Relaxed structures: ScRh2Si2

In ScRh2Si2, a fraction x of the Rh atoms was replaced by Cu. Every composition used one cell of 10 atoms with 4 of these sites, and the atoms and the lattice relaxed.

ScRh2Si2 (Fmmm), relaxed in r2SCAN (our DFT code):
{"group": "Fmmm", "cell": {"a": 5.609, "b": 5.612, "c": 9.775}, "sites": [["Rh", "8f", 0.25, 0.25, 0.25], ["Sc", "4a", 0, 0, 0], ["Si", "8i", 0, 0, 0.3804]]}

ScRh2Si2 (Fmmm), relaxed in PBEsol (our DFT code):
{"group": "Fmmm", "cell": {"a": 5.579, "b": 5.581, "c": 9.753}, "sites": [["Rh", "8f", 0.25, 0.25, 0.25], ["Sc", "4a", 0, 0, 0], ["Si", "8i", 0, 0, 0.3808]]}

ScRh2Si2 (Fmmm), relaxed in BEEF-vdW (VASP):
{"group": "Fmmm", "cell": {"a": 5.651, "b": 5.653, "c": 9.828}, "sites": [["Rh", "8f", 0.25, 0.25, 0.25], ["Sc", "4a", 0, 0, 0], ["Si", "8i", 0, 0, 0.3817]]}

ScRh2Si2 (Fmmm), relaxed in HSE06 (our DFT code):
{"group": "Fmmm", "cell": {"a": 5.594, "b": 5.596, "c": 9.737}, "sites": [["Rh", "8f", 0.25, 0.25, 0.25], ["Sc", "4a", 0, 0, 0], ["Si", "8i", 0, 0, 0.3795]]}

Sc2CuRh3Si4 (C222), relaxed in PBEsol (our DFT code):
{"group": "C222", "cell": {"a": 5.53, "b": 9.806, "c": 5.529}, "sites": [["Cu", "2d", 0, 0, 0.5], ["Rh", "2a", 0, 0, 0], ["Rh", "2b", 0, 0.5, 0], ["Rh", "2c", 0, 0.5, 0.5], ["Sc", "4k", 0.25, 0.25, 0.7545], ["Si", "8l", 0.2498, 0.3673, 0.2497]]}

Sc2CuRh3Si4 (C222), relaxed in HSE06 (our DFT code):
{"group": "C222", "cell": {"a": 5.561, "b": 9.775, "c": 5.564}, "sites": [["Cu", "2b", 0, 0.5, 0], ["Rh", "2a", 0, 0, 0], ["Rh", "2c", 0, 0.5, 0.5], ["Rh", "2d", 0, 0, 0.5], ["Sc", "4k", 0.25, 0.25, 0.7444], ["Si", "8l", 0.2486, 0.1318, 0.2518]]}

ScCuRhSi2 (F222), relaxed in r2SCAN (our DFT code):
{"group": "F222", "cell": {"a": 5.454, "b": 5.458, "c": 10.036}, "sites": [["Cu", "4c", 0.25, 0.25, 0.25], ["Rh", "4d", 0.25, 0.25, 0.75], ["Sc", "4a", 0, 0, 0], ["Si", "8g", 0, 0, 0.3861]]}

ScCuRhSi2 (F222), relaxed in PBEsol (our DFT code):
{"group": "F222", "cell": {"a": 5.408, "b": 5.414, "c": 10.049}, "sites": [["Cu", "4c", 0.25, 0.25, 0.25], ["Rh", "4d", 0.25, 0.25, 0.75], ["Sc", "4a", 0, 0, 0], ["Si", "8g", 0, 0, 0.3866]]}

ScCuRhSi2 (F222), relaxed in BEEF-vdW (VASP):
{"group": "F222", "cell": {"a": 5.475, "b": 5.478, "c": 10.174}, "sites": [["Cu", "4c", 0.25, 0.25, 0.25], ["Rh", "4d", 0.25, 0.25, 0.75], ["Sc", "4a", 0, 0, 0], ["Si", "8g", 0, 0, 0.388]]}

ScCuRhSi2 (started in F222), relaxed in HSE06 (our DFT code):
{"group": "I-4m2", "cell": {"a": 3.864, "c": 10.007}, "sites": [["Cu", "2d", 0, 0.5, 0.75], ["Rh", "2c", 0, 0.5, 0.25], ["Sc", "2a", 0, 0, 0], ["Si", "4e", 0, 0, 0.386]]}

Sc2Cu3RhSi4 (C222), relaxed in PBEsol (our DFT code):
{"group": "C222", "cell": {"a": 5.387, "b": 10.002, "c": 5.395}, "sites": [["Cu", "2a", 0, 0, 0], ["Cu", "2b", 0, 0.5, 0], ["Cu", "2d", 0, 0, 0.5], ["Rh", "2c", 0, 0.5, 0.5], ["Sc", "4k", 0.25, 0.25, 0.7518], ["Si", "8l", 0.2487, 0.3638, 0.2505]]}

Sc2Cu3RhSi4 (C222), relaxed in HSE06 (our DFT code):
{"group": "C222", "cell": {"a": 5.431, "b": 10.064, "c": 5.437}, "sites": [["Cu", "2b", 0, 0.5, 0], ["Cu", "2c", 0, 0.5, 0.5], ["Cu", "2d", 0, 0, 0.5], ["Rh", "2a", 0, 0, 0], ["Sc", "4k", 0.25, 0.25, 0.7469], ["Si", "8l", 0.2459, 0.137, 0.2464]]}

ScCu2Si2 (Fmmm), relaxed in r2SCAN (our DFT code):
{"group": "Fmmm", "cell": {"a": 5.38, "b": 5.381, "c": 10.015}, "sites": [["Cu", "8f", 0.25, 0.25, 0.25], ["Sc", "4a", 0, 0, 0], ["Si", "8i", 0, 0, 0.3863]]}

ScCu2Si2 (started in Fmmm), relaxed in PBEsol (our DFT code):
{"group": "I4/mmm", "cell": {"a": 3.776, "c": 9.995}, "sites": [["Cu", "4d", 0, 0.5, 0.25], ["Sc", "2a", 0, 0, 0], ["Si", "4e", 0, 0, 0.3863]]}

ScCu2Si2 (Fmmm), relaxed in HSE06 (our DFT code):
{"group": "Fmmm", "cell": {"a": 5.388, "b": 5.389, "c": 10.104}, "sites": [["Cu", "8f", 0.25, 0.25, 0.25], ["Sc", "4a", 0, 0, 0], ["Si", "8i", 0, 0, 0.3878]]}
